Relaxed structures from a DFT study of the reaction C (second layer) + Si (top layer) → C (top layer) + Si (second layer) (direct exchange between the top two layers; the two bonded atoms swap places directly, with no adatom or vacancy to help) on Cl-covered Si(001)-2×1, strained by +3.0% in its plane

They can include metastable forms and reference structures, such as a clean host or a free molecule. Learned potentials proposed many of the starting structures, and made any amorphous part.

A slab (CCl16H32Si111), relaxed in r2SCAN+rVV10 with the first 64 atoms held:
160
Lattice="15.836 0 0 0 15.836 0 0 0 22.5" pbc="T T F"
H 1.98 0.826 6
H 5.939 0.826 6
H 9.898 0.826 6
H 13.857 0.826 6
H 1.98 3.134 6
H 5.939 3.134 6
H 9.898 3.134 6
H 13.857 3.134 6
H 1.98 4.785 6
H 5.939 4.785 6
H 9.898 4.785 6
H 13.857 4.785 6
H 1.98 7.093 6
H 5.939 7.093 6
H 9.898 7.093 6
H 13.857 7.093 6
H 1.98 8.743 6
H 5.939 8.743 6
H 9.898 8.743 6
H 13.857 8.743 6
H 1.98 11.052 6
H 5.939 11.052 6
H 9.898 11.052 6
H 13.857 11.052 6
H 1.98 12.703 6
H 5.939 12.703 6
H 9.898 12.703 6
H 13.857 12.703 6
H 1.98 15.011 6
H 5.939 15.011 6
H 9.898 15.011 6
H 13.857 15.011 6
Si 1.98 1.98 6.943
Si 5.939 1.98 6.943
Si 9.898 1.98 6.943
Si 13.857 1.98 6.943
Si 1.98 5.939 6.943
Si 5.939 5.939 6.943
Si 9.898 5.939 6.943
Si 13.857 5.939 6.943
Si 1.98 9.898 6.943
Si 5.939 9.898 6.943
Si 9.898 9.898 6.943
Si 13.857 9.898 6.943
Si 1.98 13.857 6.943
Si 5.939 13.857 6.943
Si 9.898 13.857 6.943
Si 13.857 13.857 6.943
Si 0 1.98 8.273
Si 3.959 1.98 8.273
Si 7.918 1.98 8.273
Si 11.877 1.98 8.273
Si 0 5.939 8.273
Si 3.959 5.939 8.273
Si 7.918 5.939 8.273
Si 11.877 5.939 8.273
Si 0 9.898 8.273
Si 3.959 9.898 8.273
Si 7.918 9.898 8.273
Si 11.877 9.898 8.273
Si 0 13.857 8.273
Si 3.959 13.857 8.273
Si 7.918 13.857 8.273
Si 11.877 13.857 8.273
Si 3.993 0 9.605
Si 7.884 0 9.604
Si 11.901 0 9.609
Si 15.8 0 9.604
Si 4 3.967 9.614
Si 7.876 3.957 9.595
Si 11.911 3.958 9.599
Si 15.8 3.964 9.61
Si 3.983 7.918 9.59
Si 7.883 7.918 9.587
Si 11.932 7.918 9.575
Si 15.809 7.918 9.601
Si 4 11.869 9.614
Si 7.876 11.879 9.595
Si 11.911 11.878 9.599
Si 15.8 11.872 9.61
Si 1.978 0 10.839
Si 9.888 3.936 10.812
Si 1.981 3.964 10.844
Si 1.981 7.918 10.841
Si 9.921 7.918 10.774
Si 1.981 11.872 10.844
Si 9.888 11.9 10.812
Si 9.887 0 10.855
Si 5.943 0 11.026
Si 13.85 0 11.025
Si 5.956 3.984 11.046
Si 13.845 3.971 11.036
Si 5.926 7.918 10.993
Si 13.861 7.918 11.012
Si 5.956 11.852 11.046
Si 13.845 11.865 11.036
Si 9.917 5.934 12.036
Si 9.917 9.901 12.036
Si 1.978 1.981 12.125
Si 9.886 1.986 12.136
Si 1.985 5.943 12.133
Si 1.985 9.893 12.133
Si 1.978 13.855 12.125
Si 9.886 13.85 12.136
Si 5.943 1.99 12.399
Si 13.847 1.984 12.403
Si 5.975 5.996 12.42
Si 13.833 5.966 12.413
Si 5.976 9.84 12.42
Si 13.833 9.87 12.413
Si 5.943 13.846 12.399
Si 13.847 13.852 12.403
Si 0.113 1.982 13.599
Si 3.844 1.983 13.595
Si 8.028 2.044 13.616
Si 11.748 1.991 13.609
Si 0.11 5.946 13.601
Si 3.858 5.953 13.607
Si 11.695 5.969 13.583
Si 8.139 6.186 13.552
Si 8.139 9.65 13.552
Si 0.11 9.89 13.601
Si 3.858 9.883 13.607
Si 11.695 9.868 13.583
Si 8.028 13.792 13.616
Si 11.748 13.845 13.609
Si 0.113 13.854 13.599
Si 3.844 13.854 13.595
C 8.673 7.918 14.386
Si 10.71 7.918 14.632
Si 0.76 0 14.77
Si 3.202 0 14.767
Si 8.66 0 14.776
Si 11.104 0 14.772
Si 0.762 3.964 14.768
Si 3.206 3.966 14.767
Si 11.1 3.99 14.762
Si 8.668 4.112 14.759
Si 0.756 7.918 14.78
Si 3.195 7.918 14.79
Si 8.669 11.725 14.759
Si 11.1 11.847 14.761
Si 0.762 11.872 14.768
Si 3.206 11.871 14.767
Cl 7.818 7.917 16.003
Cl 0.087 0 16.718
Cl 3.878 0.001 16.715
Cl 8 -0.001 16.729
Cl 11.777 0 16.721
Cl 0.095 3.96 16.719
Cl 3.875 3.956 16.718
Cl 11.802 4.012 16.701
Cl 7.988 4.078 16.705
Cl 0.059 7.918 16.721
Cl 3.85 7.918 16.745
Cl 11.071 7.919 16.652
Cl 7.99 11.757 16.706
Cl 11.802 11.825 16.701
Cl 0.095 11.875 16.719
Cl 3.876 11.881 16.717

A slab (CCl16H32Si111), relaxed in r2SCAN+rVV10 with the first 64 atoms held:
160
Lattice="15.836 0 0 0 15.836 0 0 0 22.5" pbc="T T F"
H 1.98 0.826 6
H 5.939 0.826 6
H 9.898 0.826 6
H 13.857 0.826 6
H 1.98 3.134 6
H 5.939 3.134 6
H 9.898 3.134 6
H 13.857 3.134 6
H 1.98 4.785 6
H 5.939 4.785 6
H 9.898 4.785 6
H 13.857 4.785 6
H 1.98 7.093 6
H 5.939 7.093 6
H 9.898 7.093 6
H 13.857 7.093 6
H 1.98 8.743 6
H 5.939 8.743 6
H 9.898 8.743 6
H 13.857 8.743 6
H 1.98 11.052 6
H 5.939 11.052 6
H 9.898 11.052 6
H 13.857 11.052 6
H 1.98 12.703 6
H 5.939 12.703 6
H 9.898 12.703 6
H 13.857 12.703 6
H 1.98 15.011 6
H 5.939 15.011 6
H 9.898 15.011 6
H 13.857 15.011 6
Si 1.98 1.98 6.943
Si 5.939 1.98 6.943
Si 9.898 1.98 6.943
Si 13.857 1.98 6.943
Si 1.98 5.939 6.943
Si 5.939 5.939 6.943
Si 9.898 5.939 6.943
Si 13.857 5.939 6.943
Si 1.98 9.898 6.943
Si 5.939 9.898 6.943
Si 9.898 9.898 6.943
Si 13.857 9.898 6.943
Si 1.98 13.857 6.943
Si 5.939 13.857 6.943
Si 9.898 13.857 6.943
Si 13.857 13.857 6.943
Si 0 1.98 8.273
Si 3.959 1.98 8.273
Si 7.918 1.98 8.273
Si 11.877 1.98 8.273
Si 0 5.939 8.273
Si 3.959 5.939 8.273
Si 7.918 5.939 8.273
Si 11.877 5.939 8.273
Si 0 9.898 8.273
Si 3.959 9.898 8.273
Si 7.918 9.898 8.273
Si 11.877 9.898 8.273
Si 0 13.857 8.273
Si 3.959 13.857 8.273
Si 7.918 13.857 8.273
Si 11.877 13.857 8.273
Si 4 0.008 9.614
Si 11.911 -0.001 9.599
Si 15.799 0.005 9.61
Si 3.983 3.959 9.59
Si 7.883 3.959 9.587
Si 11.932 3.959 9.575
Si 15.809 3.959 9.601
Si 4 7.91 9.614
Si 7.876 7.92 9.595
Si 11.911 7.919 9.599
Si 15.8 7.913 9.61
Si 3.993 11.877 9.605
Si 7.884 11.877 9.604
Si 11.901 11.877 9.609
Si 15.8 11.877 9.604
Si 7.876 15.834 9.595
Si 1.981 0.005 10.844
Si 1.981 3.959 10.841
Si 9.921 3.959 10.774
Si 1.981 7.913 10.844
Si 9.888 7.941 10.812
Si 1.978 11.877 10.84
Si 9.888 15.813 10.812
Si 9.887 11.877 10.855
Si 5.956 0.025 11.046
Si 13.845 0.012 11.036
Si 5.926 3.959 10.993
Si 13.861 3.959 11.012
Si 5.956 7.893 11.046
Si 13.845 7.906 11.036
Si 5.943 11.877 11.026
Si 13.85 11.877 11.025
Si 9.917 1.975 12.036
Si 9.917 5.943 12.036
Si 1.985 1.984 12.133
Si 1.985 5.934 12.133
Si 1.978 9.896 12.125
Si 9.886 9.891 12.136
Si 1.978 13.858 12.125
Si 9.886 13.863 12.136
Si 5.976 2.037 12.42
Si 13.833 2.007 12.413
Si 5.976 5.881 12.42
Si 13.834 5.911 12.413
Si 5.943 9.887 12.399
Si 13.847 9.893 12.403
Si 5.943 13.867 12.399
Si 13.847 13.861 12.403
Si 0.11 1.986 13.601
Si 3.858 1.994 13.607
Si 11.695 2.009 13.583
Si 8.139 2.226 13.552
Si 8.139 5.691 13.552
Si 0.11 5.931 13.601
Si 3.858 5.925 13.607
Si 11.695 5.908 13.584
Si 8.028 9.833 13.616
Si 0.113 9.895 13.599
Si 3.844 9.894 13.595
Si 11.748 9.886 13.609
Si 0.113 13.859 13.599
Si 3.844 13.86 13.596
Si 8.028 13.921 13.616
Si 11.748 13.868 13.609
C 8.673 3.959 14.386
Si 10.71 3.959 14.632
Si 0.762 0.005 14.768
Si 3.206 0.007 14.767
Si 11.1 0.03 14.761
Si 8.669 0.152 14.759
Si 0.756 3.959 14.78
Si 3.194 3.959 14.79
Si 8.668 7.765 14.759
Si 0.762 7.913 14.769
Si 3.206 7.911 14.767
Si 11.1 7.887 14.762
Si 0.76 11.877 14.77
Si 3.202 11.877 14.767
Si 8.66 11.877 14.776
Si 11.104 11.877 14.772
Cl 7.818 3.96 16.003
Cl 0.095 0.001 16.719
Cl 7.99 0.119 16.706
Cl 11.803 0.053 16.7
Cl 0.059 3.958 16.721
Cl 3.85 3.96 16.744
Cl 11.071 3.959 16.652
Cl 7.988 7.798 16.705
Cl 0.096 7.916 16.72
Cl 3.875 7.923 16.718
Cl 11.802 7.866 16.701
Cl 0.087 11.876 16.718
Cl 3.879 11.877 16.715
Cl 8 11.876 16.729
Cl 11.777 11.878 16.722
Cl 3.876 15.833 16.717

A slab (CCl16H32Si111), relaxed in r2SCAN+rVV10 with the first 64 atoms held:
160
Lattice="15.836 0 0 0 15.836 0 0 0 22.5" pbc="T T F"
H 1.98 0.826 6
H 5.939 0.826 6
H 9.898 0.826 6
H 13.857 0.826 6
H 1.98 3.134 6
H 5.939 3.134 6
H 9.898 3.134 6
H 13.857 3.134 6
H 1.98 4.785 6
H 5.939 4.785 6
H 9.898 4.785 6
H 13.857 4.785 6
H 1.98 7.093 6
H 5.939 7.093 6
H 9.898 7.093 6
H 13.857 7.093 6
H 1.98 8.743 6
H 5.939 8.743 6
H 9.898 8.743 6
H 13.857 8.743 6
H 1.98 11.052 6
H 5.939 11.052 6
H 9.898 11.052 6
H 13.857 11.052 6
H 1.98 12.703 6
H 5.939 12.703 6
H 9.898 12.703 6
H 13.857 12.703 6
H 1.98 15.011 6
H 5.939 15.011 6
H 9.898 15.011 6
H 13.857 15.011 6
Si 1.98 1.98 6.943
Si 5.939 1.98 6.943
Si 9.898 1.98 6.943
Si 13.857 1.98 6.943
Si 1.98 5.939 6.943
Si 5.939 5.939 6.943
Si 9.898 5.939 6.943
Si 13.857 5.939 6.943
Si 1.98 9.898 6.943
Si 5.939 9.898 6.943
Si 9.898 9.898 6.943
Si 13.857 9.898 6.943
Si 1.98 13.857 6.943
Si 5.939 13.857 6.943
Si 9.898 13.857 6.943
Si 13.857 13.857 6.943
Si 0 1.98 8.273
Si 3.959 1.98 8.273
Si 7.918 1.98 8.273
Si 11.877 1.98 8.273
Si 0 5.939 8.273
Si 3.959 5.939 8.273
Si 7.918 5.939 8.273
Si 11.877 5.939 8.273
Si 0 9.898 8.273
Si 3.959 9.898 8.273
Si 7.918 9.898 8.273
Si 11.877 9.898 8.273
Si 0 13.857 8.273
Si 3.959 13.857 8.273
Si 7.918 13.857 8.273
Si 11.877 13.857 8.273
Si 15.793 0.002 9.607
Si 4.016 3.975 9.614
Si 7.888 3.953 9.583
Si 11.904 3.974 9.611
Si 15.819 3.963 9.605
Si 4.016 7.902 9.614
Si 7.888 7.924 9.583
Si 11.904 7.903 9.611
Si 15.819 7.914 9.605
Si 3.979 11.88 9.593
Si 7.877 11.88 9.592
Si 11.907 11.88 9.6
Si 15.793 11.875 9.607
Si 3.979 15.833 9.592
Si 7.877 15.833 9.592
Si 11.907 15.833 9.6
Si 1.972 0.002 10.838
Si 2.004 3.968 10.847
Si 9.873 3.978 10.84
Si 2.004 7.909 10.847
Si 9.873 7.899 10.84
Si 1.972 11.876 10.838
Si 9.889 11.891 10.822
Si 9.889 15.822 10.822
Si 13.842 0.007 11.035
Si 5.986 3.985 11.035
Si 13.863 3.961 11.011
Si 5.986 7.892 11.035
Si 13.863 7.916 11.011
Si 5.925 11.886 10.996
Si 13.842 11.87 11.035
Si 5.925 15.827 10.996
Si 1.98 1.982 12.123
Si 9.881 1.972 12.075
Si 2.085 5.938 12.149
Si 1.98 9.895 12.122
Si 9.881 9.905 12.075
Si 1.967 13.857 12.121
Si 9.877 13.857 12.127
Si 9.725 5.939 12.18
Si 5.917 1.973 12.343
Si 5.917 9.904 12.343
Si 13.834 2.001 12.411
Si 13.872 5.938 12.373
Si 13.834 9.876 12.411
Si 5.926 13.857 12.38
Si 13.835 13.856 12.409
Si 6.275 5.938 12.472
C 8.125 5.939 13.386
Si 7.999 2.078 13.499
Si 11.738 5.939 13.543
Si 7.999 9.799 13.499
Si 0.116 1.991 13.598
Si 3.85 1.981 13.588
Si 11.702 2.014 13.592
Si 0.161 5.938 13.581
Si 4.02 5.938 13.628
Si 0.116 9.886 13.598
Si 3.85 9.896 13.588
Si 11.702 9.864 13.592
Si 0.105 13.856 13.6
Si 3.835 13.857 13.586
Si 8.009 13.857 13.6
Si 11.728 13.857 13.611
Si 8.529 4.277 14.402
Si 8.529 7.6 14.402
Si 8.631 0.08 14.745
Si 10.963 4.032 14.688
Si 10.963 7.845 14.689
Si 8.631 11.797 14.745
Si 0.759 0.005 14.765
Si 3.202 0.001 14.761
Si 11.072 0.026 14.761
Si 0.797 3.97 14.76
Si 3.248 3.971 14.77
Si 0.796 7.907 14.76
Si 3.247 7.906 14.77
Si 0.758 11.872 14.765
Si 3.202 11.876 14.761
Si 11.072 11.851 14.762
Cl 7.623 4.265 16.253
Cl 7.623 7.612 16.252
Cl 0.088 0.006 16.715
Cl 11.738 0.029 16.713
Cl 7.949 0.091 16.691
Cl 3.855 3.918 16.74
Cl 0.117 3.972 16.708
Cl 11.385 3.987 16.706
Cl 0.114 7.904 16.706
Cl 11.386 7.89 16.706
Cl 3.857 7.96 16.739
Cl 7.948 11.785 16.691
Cl 11.737 11.849 16.714
Cl 0.089 11.87 16.716
Cl 3.876 11.885 16.709
Cl 3.877 15.829 16.708
